Relaxed structures: amorphous As20S80

A learned potential made each cell by melting and quenching, and set its density. DFT then relaxed only the atoms.

A cell of the glass (16 As and 64 S atoms), relaxed in r2SCAN-D3:
80
Lattice="12.9991 0 0 0 12.9991 0 0 0 12.9991" pbc="T T T"
As 0.161 1.614 0.086
S 11.052 0.723 0.41
S 8.343 5.104 0.385
S 7.536 11.944 0.498
S 5.509 12.366 0.533
S 6.42 4.519 0.774
S 3.675 9.204 1.067
S 3.085 3.992 1.349
S 0.353 10.068 1.333
S 1.43 0.27 1.37
S 4.759 7.529 1.359
As 8.726 7.065 1.587
S 11.333 10.6 1.606
S 6.483 2.694 1.696
As 0.608 7.997 2.193
S 10.638 6.055 2.307
S 7.94 11.006 2.264
S 12.802 3.113 2.945
S 2.696 5.192 2.93
S 5.96 8.107 3.071
S 7.297 6.618 3.342
S 11.686 7.493 3.341
As 0.509 0.936 3.363
As 8.788 12.71 3.55
As 7.154 2.9 3.876
S 3.714 10.969 4.036
S 6.807 0.67 4.077
S 2.55 1.46 4.181
As 0.959 4.416 4.31
S 1.404 8.57 4.354
S 1.682 10.566 4.429
S 10.102 9.968 4.924
S 5.275 3.149 5.146
S 10.074 2.08 5.374
S 10.109 4.237 5.378
S 8.62 11.385 5.386
S 1.963 2.795 5.591
S 4.592 11.386 5.792
S 11.748 1.459 6.095
S 4.455 6.15 6.188
S 11.736 4.713 6.264
S 5.008 9.387 6.431
S 5.842 4.624 6.464
S 10.889 9.497 6.724
As 12.498 11.089 7.155
S 6.616 0.361 7.683
S 1.775 5.032 7.847
S 7.533 7.148 7.794
S 3.384 6.323 7.934
S 1.113 9.641 7.908
S 7.745 2.103 8.026
S 9.483 6.765 8.286
As 3.902 2.414 8.496
S 5.175 9.498 8.452
As 10.001 12.967 8.523
As 7.464 9.306 8.553
S 10.39 3.428 8.844
S 0.14 8.197 8.942
S 3.433 0.322 9.221
S 2.025 3.535 9.22
S 11.734 11.631 9.203
S 11.262 1.667 9.428
As 6.582 12.828 9.898
As 7.132 2.275 10.243
S 5.13 3.264 10.232
S 11.098 4.725 10.303
As 9.149 5.864 10.337
S 8.74 12.231 10.265
S 7.514 8.963 10.816
S 0.466 8.755 10.992
S 9.567 9.189 11.004
S 0.797 0.686 11.128
As 3.021 0.496 11.458
S 2.831 11.243 11.729
S 2.535 6.204 11.826
S 10.18 7.397 11.761
S 0.517 7.028 11.939
As 4.81 10.47 12.464
S 2.001 4.407 12.631
S 10.947 11.714 12.954

A cell of the glass (16 As and 64 S atoms), relaxed in r2SCAN-D3:
80
Lattice="12.9991 0 0 0 12.9991 0 0 0 12.9991" pbc="T T T"
S 6.572 8.687 0.016
S 12.807 1.353 0.106
S 2.568 10.389 0.377
S 11.53 6.757 0.665
S 4.44 1.683 0.787
As 12.785 12.279 1.118
S 6.672 12.243 1.374
S 1.043 4.247 1.506
S 4.645 12.895 1.614
S 4.02 6.17 1.793
As 12.532 2.543 1.984
S 5.97 8.976 1.96
S 1.149 8.009 2.073
As 6.111 6.745 2.424
S 1.62 12.748 2.354
S 7.231 2.62 2.549
S 9.527 8.795 2.702
S 9.935 0.6 2.78
As 3.046 7.665 3.247
S 0.672 1.175 3.475
S 8.588 10.433 3.495
As 0.016 6.692 3.555
As 5.452 3.416 3.726
As 10.424 11.704 3.92
S 9.955 3.742 4.062
As 8.64 1.89 4.153
S 10.066 7.663 4.33
S 5.69 6.734 4.699
S 1.911 6.412 4.761
S 11.967 8.232 4.876
S 5.258 1.612 5.088
S 6.562 4.912 5.091
S 2.972 10.913 5.285
S 11.279 3.028 5.495
S 0.979 11.321 5.681
S 9.881 12.413 6.012
S 2.782 3.469 6.296
S 11.876 4.732 6.519
S 3.447 9.337 6.505
As 4.745 2.616 7.047
S 10.304 5.921 6.994
S 10.741 10.81 7.003
S 0.911 12.818 7.056
S 8.251 3.052 7.287
S 9.387 9.551 7.851
S 4.044 0.694 8.054
S 2.03 4.206 8.074
S 7.222 12.982 8.174
S 7.479 4.552 8.442
S 3.713 10.195 8.38
S 8.621 1.428 8.524
S 0.41 9.767 8.54
S 3.394 5.494 8.908
S 5.647 9.961 8.989
As 9.367 5.686 9.076
As 0.89 11.898 9.208
S 5.594 0.455 9.379
S 11.861 12.947 9.418
S 8.857 10.274 9.733
S 10.515 3.94 9.907
S 5.701 8.146 9.937
As 4.422 3.888 10.174
S 1.193 8.731 10.154
As 12.717 7 10.275
S 10.522 10.29 10.929
S 11.026 12.275 11.161
As 7.571 2.876 11.403
S 5.609 5.409 11.419
S 2.713 3.119 11.521
S 9.488 4.09 11.686
S 1.167 6.031 11.665
S 10.915 7.178 11.77
S 3.481 1.289 11.876
As 4.566 8.458 11.935
S 3.982 10.685 11.905
S 7.321 12.593 12.507
S 8.545 1.275 12.633
S 0.684 10.814 12.605
S 6.412 4.226 12.889
As 12.628 4.89 12.885

A cell of the glass (16 As and 64 S atoms), relaxed in r2SCAN-D3:
80
Lattice="12.9991 0 0 0 12.9991 0 0 0 12.9991" pbc="T T T"
As 9.381 2.444 0.349
S 4.539 3.246 0.264
S 2.189 5.695 0.303
S 8.014 4.197 0.841
As 12.144 4.467 1.14
S 9.278 9.339 1.181
As 3.822 1.39 1.441
S 6.057 9.118 1.362
S 12.638 8.911 1.691
S 0.475 1.253 1.806
S 10.61 6.02 1.834
S 11.169 11.979 1.806
S 7.848 8.148 2.032
S 7.054 1.259 2.307
S 7.434 12.251 2.41
S 9.152 4.729 2.492
S 4.408 8.885 2.483
S 2.071 2.167 2.709
As 10.843 9.958 2.793
S 1.008 8.521 3.114
As 0.057 12.332 3.054
S 5.239 1.662 3.203
S 0.743 6.407 3.493
S 4.075 10.598 3.66
As 11.051 1.978 3.943
S 3.865 5.166 3.875
S 8.554 11.945 4.106
S 5.442 6.155 4.724
S 2.123 5.917 4.834
S 12.166 0.185 4.902
S 12.384 3.568 4.876
S 9.402 2.365 5.362
S 8.961 8.824 5.406
As 6.884 11.611 5.612
S 9.674 5.699 5.653
S 11.96 8.047 5.684
S 3.86 10.031 5.651
S 7.092 9.347 6.058
S 12.149 10.021 6.244
S 2.288 11.236 6.294
As 10.846 3.952 6.508
S 6.144 3.095 6.818
As 5.137 5.247 6.802
S 2.987 2.62 6.889
As 10.108 7.511 6.922
S 8.024 12.814 7.157
S 0.868 10.229 7.362
As 1.054 1.779 7.808
S 12.768 5.088 7.795
S 6.72 6.411 7.828
S 7.875 3.246 7.878
S 4.795 12.742 8.006
As 4.178 1.867 8.668
S 3.117 7.449 8.748
S 6.691 12.612 8.746
S 0.141 3.548 9.028
S 8.664 9.336 9.261
S 5.339 9.607 9.271
As 7.274 4.863 9.409
S 2.201 1.081 9.613
S 10.621 1.064 9.611
S 9.428 5.411 9.632
S 2.286 5.861 9.6
S 12.173 12.83 9.784
S 3.593 9.008 10.123
S 3.804 4.629 10.368
S 10.086 8.771 10.617
As 7.032 9.435 10.822
S 9.114 0.2 10.857
S 3.768 11.793 11.336
S 7.096 7.192 11.422
S 8.181 1.883 11.48
As 9.306 6.765 11.48
S 12.827 0.178 11.791
As 2.642 3.775 12.179
S 0.506 11.259 12.165
S 11.075 3.576 12.327
S 5.434 12.085 12.29
S 0.24 5.864 12.707
S 2.367 11.389 12.915

A cell of the glass (16 As and 64 S atoms), relaxed in r2SCAN-D3:
80
Lattice="12.9991 0 0 0 12.9991 0 0 0 12.9991" pbc="T T T"
As 9.205 0.611 0.348
As 5.107 2.636 0.946
As 10.575 8.238 0.938
As 3.319 9.165 1.036
S 11.555 10.249 0.952
S 6.072 0.598 1.116
S 5.169 10.448 1.334
S 2.203 0.821 1.54
S 12.431 7.126 1.652
S 4.261 7.187 1.812
S 12.871 3.9 2.102
S 3.199 2.468 2.248
S 6.211 7.714 2.238
As 11.279 5.45 2.654
S 2.505 12.221 2.81
S 9.369 8.407 2.894
S 5.881 9.584 3.031
S 7.135 2.767 3.052
S 10.606 0.294 3.284
S 9.245 11.791 3.296
S 0.055 2.862 3.834
S 0.737 11.804 3.758
S 2.194 5.448 4.022
As 10.527 9.955 3.992
As 6.093 4.58 4.059
S 7.876 1.597 4.616
S 9.86 1.807 4.636
S 8.153 5.448 4.566
S 11.775 5.781 4.846
As 2.273 7.586 4.775
As 0.586 4.522 5.328
S 4.429 7.346 5.486
S 4.509 0.814 5.812
S 7.776 8.612 5.843
As 1.039 12.34 5.987
S 9.662 9.406 6.059
S 4.073 2.829 6.159
S 5.879 3.782 6.162
S 7.958 6.599 6.249
S 12.596 1.025 6.537
As 10.923 12.468 6.537
S 12.519 10.826 6.716
S 1.256 7.58 6.846
S 4.487 8.597 7.075
S 3.963 12.657 7.399
S 9.35 3.627 7.559
S 8.28 0.357 7.918
S 7.033 11.663 8.058
S 11.029 4.48 8.289
S 3.396 5.433 8.323
As 2.876 7.64 8.393
S 10.071 12.716 8.649
S 5.397 12.506 8.907
As 5.518 5.696 9.056
S 1.956 1.893 9.213
S 6.294 3.544 9.314
S 8.214 4.145 9.346
S 9.263 7.508 9.278
S 11.064 8.398 9.439
S 1.283 10.408 9.494
As 11.727 2.827 9.754
S 0.884 3.501 9.931
S 7.765 8.677 10.129
S 0.363 12.14 10.105
S 1.864 0.462 10.687
S 0.82 7.293 10.92
S 4.877 5.996 11.249
S 11.821 7.438 11.195
S 8.614 1.987 11.628
As 1.336 9.45 11.554
S 3.567 9.285 11.794
S 4.426 1.907 11.892
S 11.53 3.624 11.885
S 6.762 6.12 12.044
As 10.714 11.168 11.998
S 7.378 8.088 12.073
S 5.149 -0.001 12.305
S 9.508 3.693 12.324
S 8.514 11.671 12.387
S 11.386 0.208 12.62

A cell of the glass (16 As and 64 S atoms), relaxed in r2SCAN-D3:
80
Lattice="12.9991 0 0 0 12.9991 0 0 0 12.9991" pbc="T T T"
S 3.011 3.41 0.029
S 1.463 1.963 0.157
S 5.621 5.213 0.633
As 11.434 11.775 0.687
S 9.864 2.049 0.869
S 3.02 12.03 1.078
S 6.71 0.576 1.176
S 11.633 1.004 1.185
S 12.378 6.085 1.461
S 1.853 0.74 1.68
As 7.102 3.808 1.699
S 2.569 6.978 1.832
S 0.694 7.724 1.904
S 5.695 2.071 2.112
S 7.325 7.576 2.439
As 8.039 9.736 2.443
S 0.118 4.526 2.471
S 10.263 9.355 2.71
S 10.682 11.36 2.815
S 4.104 11.86 2.771
As 8.76 6.049 3.437
S 3.598 4.222 3.641
S 7.023 4.657 3.799
S 9.349 1.264 3.996
As 2.656 6.26 4.001
S 3.108 10.594 4.093
As 0.989 11.412 4.285
S 12.594 4.696 4.543
S 7.297 9.993 4.571
S 4.47 7.437 4.704
As 6.954 12.232 4.765
S 9.77 3.017 4.921
S 11.884 2.921 5.146
S 8.827 7.17 5.427
S 0.435 9.519 5.354
S 5.15 1.942 5.454
S 8.986 12.885 5.514
As 3.536 3.476 5.814
As 11.355 10.203 6.182
S 0.976 12.679 6.212
As 4.147 0.201 6.536
S 10.071 6.017 6.58
S 11.967 12.439 6.551
As 3.968 6.85 6.819
S 6.008 11.907 6.782
S 5.011 4.822 6.932
S 5.713 8.014 7.736
S 8.988 10.339 7.678
S 8.893 5.062 7.963
S 0.184 7.746 8.111
S 11.527 8.931 8.147
S 12.631 2.273 8.321
S 4.324 1.4 8.432
S 1.726 4.737 8.525
S 12.687 4.263 8.656
As 1.332 10.786 8.85
As 8.501 6.925 9.217
S 3.598 11.223 9.169
S 1.627 8.61 9.391
S 8.794 11.232 9.491
As 5.059 7.569 9.826
S 3.514 0.116 9.904
S 0.129 1.74 10.326
S 2.49 5.185 10.337
S 6.75 5.933 10.414
S 8.692 1.578 10.624
S 12.317 12.901 10.628
S 9.737 3.235 10.673
S 10.146 6.781 10.788
S 6.157 9.224 10.888
As 10.348 10.371 10.877
S 0.816 11.526 10.947
S 3.547 3.511 11.093
S 6.695 2.123 11.235
S 9.551 8.384 11.913
S 5.983 0.515 12.214
S 9.482 11.564 12.604
S 5.759 8.361 12.691
S 10.297 3.653 12.779
As 7.211 6.557 12.78

A cell of the glass (16 As and 64 S atoms), relaxed in r2SCAN-D3:
80
Lattice="12.9991 0 0 0 12.9991 0 0 0 12.9991" pbc="T T T"
S 8.993 2.582 0.106
As 6.252 6.536 0.278
S 2.901 8.119 0.334
S 5.991 10.347 0.47
S 0.683 5.735 1.044
S 9.718 11.008 1.044
S 8.483 6.59 1.123
S 9.998 1.377 1.361
S 4.487 2.185 1.54
As 6.165 3.805 1.547
S 1.461 7.525 1.658
S 8.802 12.702 1.716
S 1.857 4.211 1.814
S 3.139 11.674 1.892
S 5.143 5.812 2.092
As 5.408 11.679 2.284
S 8.443 7.206 3.065
S 12.17 9.265 3.154
S 0.746 3.373 3.295
S 2.466 10.601 3.522
S 3.776 9.058 3.579
S 5.471 10.213 3.991
S 11.81 7.471 4.092
S 11.03 10.722 4.07
S 8.859 5.652 4.346
S 5.46 1.247 4.381
S 10.743 0.752 4.593
As 6.68 5.022 4.811
As 12.529 12.308 4.769
S 7.437 1.03 4.887
S 3.728 3.797 4.906
S 1.866 6.33 5.023
S 7.857 12.042 5.001
S 11.358 2.647 5.064
As 1.547 4.097 5.342
S 5.801 6.996 5.447
S 0.089 7.111 5.68
S 2.393 0.961 6.168
S 8.926 9.006 6.188
As 4.421 2.023 6.28
S 10.523 3.189 6.849
S 0.776 10.236 6.792
S 6.675 4.374 7.044
As 3.013 11.068 6.978
S 12.604 11.894 7.018
As 4.923 5.823 7.202
S 3.72 8.904 7.249
S 7.264 9.514 7.235
As 7.488 11.797 7.302
S 10.51 8.845 7.519
S 5.457 12.342 7.672
S 10.607 6.902 8.083
S 11.948 2.695 8.287
As 1.75 0.849 8.392
S 2.672 3.993 8.911
S 2.591 11.852 9.089
S 11.343 1.021 9.183
S 5.572 6.886 9.179
S 3.421 2.137 9.334
As 4.093 8.529 9.413
S 9.062 6.891 9.558
S 8.841 3.754 9.786
S 8.274 0.548 9.942
S 2.052 7.515 9.97
S 6.434 1.294 10.288
S 12.911 5.471 10.585
S 11.716 9.345 10.589
As 9.796 2.04 10.825
S 9.526 5.458 10.86
As 1.979 4.628 11.038
S 10.816 11.144 10.984
S 0.806 2.639 11.482
S 12.092 3.814 11.598
As 1.824 9.138 11.59
S 5.049 11.353 11.943
S 9.128 10.692 12.088
As 5.967 0.426 12.326
S 12.715 8.739 12.295
S 6.169 4.427 12.384
S 4.122 1.76 12.583
